Relaxed structures from a DFT study of pyrrole adsorbed on bare α-MoO3(010)

They can include metastable forms and reference structures, such as a clean host or a free molecule. Learned potentials proposed many of the starting structures, and made any amorphous part.

A slab (C4H5Mo18NO54), relaxed in r2SCAN+rVV10 with the first 27 atoms held:
82
Lattice="11.0355 0 0 0 11.7096 0 0 0 27" pbc="T T F"
O 2.753 3.767 5
O 6.432 3.767 5
O 10.111 3.767 5
O 2.753 7.671 5
O 6.432 7.671 5
O 10.111 7.671 5
O 2.753 11.574 5
O 6.432 11.574 5
O 10.111 11.574 5
Mo 2.754 3.602 6.657
Mo 6.432 3.602 6.657
Mo 10.111 3.602 6.657
Mo 2.754 7.505 6.657
Mo 6.432 7.505 6.657
Mo 10.111 7.505 6.657
Mo 2.754 11.409 6.657
Mo 6.432 11.409 6.657
Mo 10.111 11.409 6.657
O 2.754 1.868 6.876
O 6.432 1.868 6.876
O 10.111 1.868 6.876
O 2.754 5.771 6.876
O 6.432 5.771 6.876
O 10.111 5.771 6.876
O 2.754 9.674 6.876
O 6.432 9.674 6.876
O 10.111 9.674 6.876
O 0.915 3.898 7.195
O 4.593 3.898 7.195
O 8.271 3.899 7.191
O 0.915 7.801 7.192
O 4.593 7.803 7.195
O 8.271 7.802 7.194
O 0.915 11.707 7.199
O 4.593 11.704 7.197
O 8.271 11.704 7.195
O 6.431 -0.001 9.041
O 2.753 3.9 9.026
O 6.435 3.9 9.023
O 10.111 3.897 9.015
O 2.753 7.806 9.03
O 6.431 7.807 9.029
O 10.111 7.807 9.03
O 2.751 11.705 9.024
O 10.114 11.704 9.024
O 4.587 2.019 9.345
O 8.276 2.019 9.342
O 4.592 5.926 9.344
O 8.272 5.928 9.348
O 0.916 9.83 9.332
O 0.915 2.011 9.352
O 0.915 5.941 9.357
O 4.591 9.831 9.357
O 8.272 9.831 9.35
Mo 0.914 0.277 9.556
Mo 4.591 0.28 9.57
Mo 8.273 0.281 9.569
Mo 0.913 4.199 9.555
Mo 4.596 4.186 9.563
Mo 8.275 4.187 9.562
Mo 0.914 8.092 9.57
Mo 4.592 8.088 9.569
Mo 8.271 8.089 9.569
O 0.913 0.1 11.226
O 4.57 0.136 11.234
O 8.289 0.131 11.231
O 0.901 4.013 11.213
O 4.625 4.024 11.224
O 8.279 4.019 11.222
O 4.593 7.923 11.228
O 8.27 7.93 11.229
O 0.914 7.953 11.232
H 3.293 2.059 12.717
H 0.968 1.218 13.021
C 2.523 2.617 13.225
N 1.278 2.095 13.408
C 2.548 3.875 13.814
H 3.399 4.534 13.838
C 0.497 2.992 14.076
H 10.5 2.776 14.296
C 1.271 4.109 14.351
H 0.935 4.989 14.872

A slab (C4H5Mo18NO54), relaxed in r2SCAN+rVV10 with the first 27 atoms held:
82
Lattice="11.0355 0 0 0 11.7096 0 0 0 27" pbc="T T F"
O 2.753 3.767 5
O 6.432 3.767 5
O 10.111 3.767 5
O 2.753 7.671 5
O 6.432 7.671 5
O 10.111 7.671 5
O 2.753 11.574 5
O 6.432 11.574 5
O 10.111 11.574 5
Mo 2.754 3.602 6.657
Mo 6.432 3.602 6.657
Mo 10.111 3.602 6.657
Mo 2.754 7.505 6.657
Mo 6.432 7.505 6.657
Mo 10.111 7.505 6.657
Mo 2.754 11.409 6.657
Mo 6.432 11.409 6.657
Mo 10.111 11.409 6.657
O 2.754 1.868 6.876
O 6.432 1.868 6.876
O 10.111 1.868 6.876
O 2.754 5.771 6.876
O 6.432 5.771 6.876
O 10.111 5.771 6.876
O 2.754 9.674 6.876
O 6.432 9.674 6.876
O 10.111 9.674 6.876
O 0.917 3.896 7.196
O 4.591 3.897 7.196
O 8.272 3.898 7.191
O 0.914 7.801 7.192
O 4.593 7.802 7.192
O 8.271 7.801 7.194
O 0.914 11.707 7.199
O 4.593 11.706 7.199
O 8.271 11.703 7.196
O 2.754 0.001 9.017
O 2.755 3.896 9.049
O 6.432 3.9 9.012
O 10.112 3.901 9.018
O 2.755 7.809 9.025
O 6.431 7.807 9.029
O 10.111 7.805 9.029
O 6.427 11.707 9.038
O 10.114 11.707 9.032
O 8.271 2.016 9.338
O 0.924 5.931 9.346
O 4.585 5.933 9.346
O 0.917 9.828 9.335
O 4.59 9.832 9.343
O 0.914 2.015 9.367
O 4.593 2.017 9.359
O 8.271 5.925 9.351
O 8.271 9.829 9.353
Mo 0.914 0.274 9.56
Mo 4.59 0.279 9.563
Mo 8.271 0.277 9.57
Mo 0.911 4.191 9.569
Mo 4.599 4.194 9.564
Mo 8.272 4.181 9.56
Mo 0.915 8.088 9.566
Mo 4.593 8.091 9.567
Mo 8.272 8.084 9.57
O 0.938 0.092 11.226
O 4.555 0.111 11.231
O 8.275 0.134 11.233
O 0.854 4.038 11.229
O 4.669 4.037 11.225
O 8.269 4.008 11.219
O 0.918 7.941 11.227
O 4.59 7.938 11.228
O 8.272 7.927 11.23
H 2.75 0.684 12.721
N 2.699 1.56 13.214
H 4.774 2.024 13.311
H 0.588 1.715 13.438
C 1.548 2.161 13.632
C 3.771 2.326 13.561
C 3.293 3.45 14.222
C 1.895 3.345 14.267
H 3.901 4.251 14.608
H 1.201 4.05 14.694

A slab (C4H5Mo18NO54), relaxed in r2SCAN+rVV10 with the first 27 atoms held:
82
Lattice="11.0355 0 0 0 11.7096 0 0 0 27" pbc="T T F"
O 2.753 3.767 5
O 6.432 3.767 5
O 10.111 3.767 5
O 2.753 7.671 5
O 6.432 7.671 5
O 10.111 7.671 5
O 2.753 11.574 5
O 6.432 11.574 5
O 10.111 11.574 5
Mo 2.754 3.602 6.657
Mo 6.432 3.602 6.657
Mo 10.111 3.602 6.657
Mo 2.754 7.505 6.657
Mo 6.432 7.505 6.657
Mo 10.111 7.505 6.657
Mo 2.754 11.409 6.657
Mo 6.432 11.409 6.657
Mo 10.111 11.409 6.657
O 2.754 1.868 6.876
O 6.432 1.868 6.876
O 10.111 1.868 6.876
O 2.754 5.771 6.876
O 6.432 5.771 6.876
O 10.111 5.771 6.876
O 2.754 9.674 6.876
O 6.432 9.674 6.876
O 10.111 9.674 6.876
O 0.915 3.899 7.191
O 4.593 3.898 7.195
O 8.271 3.898 7.194
O 0.915 7.802 7.194
O 4.593 7.803 7.195
O 8.271 7.801 7.191
O 0.915 11.704 7.196
O 4.593 11.704 7.197
O 8.271 11.707 7.199
O 2.755 -0.001 9.04
O 2.751 3.901 9.022
O 6.433 3.9 9.026
O 10.111 3.898 9.015
O 2.755 7.807 9.029
O 6.433 7.807 9.029
O 10.11 7.808 9.03
O 6.435 11.706 9.025
O 10.107 11.704 9.024
O 0.91 2.019 9.342
O 4.599 2.019 9.344
O 0.914 5.929 9.348
O 4.594 5.926 9.345
O 8.27 9.831 9.333
O 8.271 2.013 9.351
O 8.271 5.941 9.355
O 0.914 9.831 9.35
O 4.595 9.831 9.356
Mo 0.913 0.281 9.569
Mo 4.595 0.281 9.569
Mo 8.272 0.278 9.556
Mo 0.911 4.187 9.562
Mo 4.59 4.186 9.563
Mo 8.274 4.2 9.554
Mo 0.915 8.089 9.569
Mo 4.594 8.089 9.569
Mo 8.272 8.093 9.57
O 0.896 0.132 11.231
O 4.615 0.136 11.234
O 8.275 0.104 11.226
O 0.907 4.019 11.222
O 4.559 4.022 11.224
O 8.286 4.015 11.212
O 0.916 7.931 11.229
O 4.594 7.924 11.228
O 8.272 7.952 11.232
H 5.94 1.996 12.691
H 8.289 1.241 13.038
C 6.682 2.584 13.208
N 7.943 2.109 13.413
C 6.603 3.843 13.789
H 5.728 4.471 13.795
C 8.68 3.037 14.088
H 9.715 2.861 14.326
C 7.861 4.126 14.345
H 8.156 5.021 14.866

A slab (C4H5Mo18NO54), relaxed in r2SCAN+rVV10 with the first 27 atoms held:
82
Lattice="11.0355 0 0 0 11.7096 0 0 0 27" pbc="T T F"
O 2.753 3.767 5
O 6.432 3.767 5
O 10.111 3.767 5
O 2.753 7.671 5
O 6.432 7.671 5
O 10.111 7.671 5
O 2.753 11.574 5
O 6.432 11.574 5
O 10.111 11.574 5
Mo 2.754 3.602 6.657
Mo 6.432 3.602 6.657
Mo 10.111 3.602 6.657
Mo 2.754 7.505 6.657
Mo 6.432 7.505 6.657
Mo 10.111 7.505 6.657
Mo 2.754 11.409 6.657
Mo 6.432 11.409 6.657
Mo 10.111 11.409 6.657
O 2.754 1.868 6.876
O 6.432 1.868 6.876
O 10.111 1.868 6.876
O 2.754 5.771 6.876
O 6.432 5.771 6.876
O 10.111 5.771 6.876
O 2.754 9.674 6.876
O 6.432 9.674 6.876
O 10.111 9.674 6.876
O 0.914 3.897 7.199
O 4.592 3.898 7.191
O 8.273 3.899 7.197
O 0.914 7.803 7.203
O 4.592 7.801 7.192
O 8.273 7.798 7.193
O 0.915 11.703 7.197
O 4.592 11.704 7.194
O 8.272 11.705 7.192
O 2.752 0.002 9.03
O 10.114 -0.001 9.025
O 2.754 3.901 9.025
O 6.432 3.903 9.019
O 10.111 3.903 9.037
O 2.752 7.804 9.018
O 6.431 7.806 9.031
O 10.115 7.805 9.03
O 6.431 11.706 9.028
O 4.595 2.024 9.347
O 8.269 2.019 9.345
O 0.915 5.917 9.331
O 4.59 5.925 9.344
O 4.59 9.829 9.35
O 8.272 9.827 9.332
O 0.913 2.028 9.355
O 8.274 5.929 9.369
O 0.916 9.825 9.369
Mo 0.914 0.285 9.569
Mo 4.594 0.283 9.569
Mo 8.272 0.279 9.564
Mo 0.917 4.18 9.561
Mo 4.595 4.185 9.565
Mo 8.268 4.184 9.568
Mo 0.917 8.085 9.556
Mo 4.593 8.088 9.566
Mo 8.271 8.089 9.57
O 0.908 0.125 11.23
O 4.593 0.126 11.229
O 8.282 0.118 11.225
O 0.931 4.048 11.232
O 4.592 4.029 11.226
O 8.236 4.002 11.227
O 0.931 7.887 11.221
O 4.58 7.926 11.226
O 8.273 7.957 11.232
H 0.422 5.961 12.621
N 10.631 5.984 13.195
H 10.221 3.898 13.305
H 10.469 8.087 13.486
C 9.924 4.891 13.597
C 10.057 7.115 13.697
C 8.862 5.335 14.374
C 8.946 6.734 14.437
H 8.116 4.704 14.828
H 8.277 7.406 14.949

A slab (C4H5Mo18NO54), relaxed in r2SCAN+rVV10 with the first 27 atoms held:
82
Lattice="11.0355 0 0 0 11.7096 0 0 0 27" pbc="T T F"
O 2.753 3.767 5
O 6.432 3.767 5
O 10.111 3.767 5
O 2.753 7.671 5
O 6.432 7.671 5
O 10.111 7.671 5
O 2.753 11.574 5
O 6.432 11.574 5
O 10.111 11.574 5
Mo 2.754 3.602 6.657
Mo 6.432 3.602 6.657
Mo 10.111 3.602 6.657
Mo 2.754 7.505 6.657
Mo 6.432 7.505 6.657
Mo 10.111 7.505 6.657
Mo 2.754 11.409 6.657
Mo 6.432 11.409 6.657
Mo 10.111 11.409 6.657
O 2.754 1.868 6.876
O 6.432 1.868 6.876
O 10.111 1.868 6.876
O 2.754 5.771 6.876
O 6.432 5.771 6.876
O 10.111 5.771 6.876
O 2.754 9.674 6.876
O 6.432 9.674 6.876
O 10.111 9.674 6.876
O 0.915 3.898 7.192
O 4.593 3.898 7.196
O 8.271 3.897 7.195
O 0.915 7.801 7.194
O 4.593 7.802 7.195
O 8.271 7.801 7.192
O 0.915 11.703 7.196
O 4.593 11.704 7.197
O 8.271 11.707 7.199
O 2.756 0.002 9.041
O 2.752 3.901 9.024
O 6.434 3.902 9.025
O 10.109 3.9 9.016
O 2.755 7.809 9.029
O 6.432 7.808 9.028
O 10.11 7.809 9.028
O 6.436 11.708 9.024
O 10.107 11.707 9.023
O 0.91 2.018 9.343
O 4.6 2.017 9.344
O 4.594 5.923 9.349
O 8.27 9.83 9.336
O 8.271 2.011 9.356
O 0.913 5.925 9.351
O 8.271 5.937 9.353
O 0.914 9.83 9.354
O 4.595 9.831 9.359
Mo 0.914 0.277 9.57
Mo 4.596 0.276 9.57
Mo 8.273 0.273 9.557
Mo 0.912 4.181 9.564
Mo 4.59 4.181 9.563
Mo 8.273 4.196 9.555
Mo 0.915 8.085 9.57
Mo 4.594 8.085 9.57
Mo 8.272 8.089 9.569
O 0.895 0.131 11.233
O 4.62 0.137 11.236
O 8.275 0.101 11.229
O 0.905 4.016 11.225
O 4.567 4.016 11.226
O 8.283 4.019 11.215
O 0.915 7.928 11.23
O 4.595 7.922 11.23
O 8.271 7.946 11.231
H 5.899 1.949 12.689
H 8.256 1.209 12.995
C 6.635 2.524 13.226
N 7.901 2.057 13.41
C 6.543 3.767 13.847
H 5.662 4.385 13.872
C 8.629 2.972 14.11
H 9.669 2.803 14.334
C 7.797 4.046 14.405
H 8.086 4.928 14.951

A slab (C4H5Mo18NO54), relaxed in r2SCAN+rVV10 with the first 27 atoms held:
82
Lattice="11.0355 0 0 0 11.7096 0 0 0 27" pbc="T T F"
O 2.753 3.767 5
O 6.432 3.767 5
O 10.111 3.767 5
O 2.753 7.671 5
O 6.432 7.671 5
O 10.111 7.671 5
O 2.753 11.574 5
O 6.432 11.574 5
O 10.111 11.574 5
Mo 2.754 3.602 6.657
Mo 6.432 3.602 6.657
Mo 10.111 3.602 6.657
Mo 2.754 7.505 6.657
Mo 6.432 7.505 6.657
Mo 10.111 7.505 6.657
Mo 2.754 11.409 6.657
Mo 6.432 11.409 6.657
Mo 10.111 11.409 6.657
O 2.754 1.868 6.876
O 6.432 1.868 6.876
O 10.111 1.868 6.876
O 2.754 5.771 6.876
O 6.432 5.771 6.876
O 10.111 5.771 6.876
O 2.754 9.674 6.876
O 6.432 9.674 6.876
O 10.111 9.674 6.876
O 0.916 3.897 7.196
O 4.591 3.896 7.197
O 8.271 3.897 7.192
O 0.914 7.801 7.193
O 4.593 7.8 7.192
O 8.272 7.801 7.194
O 0.914 11.705 7.199
O 4.594 11.706 7.199
O 8.272 11.702 7.197
O 2.754 0.002 9.012
O 6.429 0 9.033
O 10.117 0 9.041
O 2.753 3.9 9.039
O 6.43 3.903 9.02
O 10.112 3.902 9.015
O 2.753 7.81 9.024
O 6.431 7.808 9.028
O 10.113 7.809 9.028
O 8.272 2.014 9.341
O 0.918 9.832 9.349
O 4.59 9.828 9.339
O 0.916 2.015 9.355
O 4.591 2.013 9.364
O 0.921 5.929 9.35
O 4.586 5.928 9.352
O 8.273 5.921 9.354
O 8.272 9.828 9.357
Mo 0.919 0.274 9.563
Mo 4.593 0.269 9.559
Mo 8.273 0.271 9.573
Mo 0.91 4.188 9.562
Mo 4.595 4.185 9.567
Mo 8.271 4.175 9.562
Mo 0.915 8.087 9.568
Mo 4.593 8.084 9.567
Mo 8.272 8.08 9.572
O 0.967 0.119 11.234
O 4.559 0.095 11.228
O 8.267 0.133 11.237
O 0.861 4.026 11.225
O 4.634 4.027 11.229
O 8.274 4.007 11.223
O 0.918 7.934 11.229
O 4.59 7.939 11.229
O 8.271 7.924 11.232
H 2.775 0.729 12.641
N 2.827 1.578 13.181
H 0.755 2.04 13.304
H 4.938 1.723 13.398
C 3.978 2.158 13.62
C 1.758 2.327 13.567
C 3.634 3.316 14.314
C 2.241 3.424 14.279
H 1.634 4.206 14.702
H 4.332 4 14.767
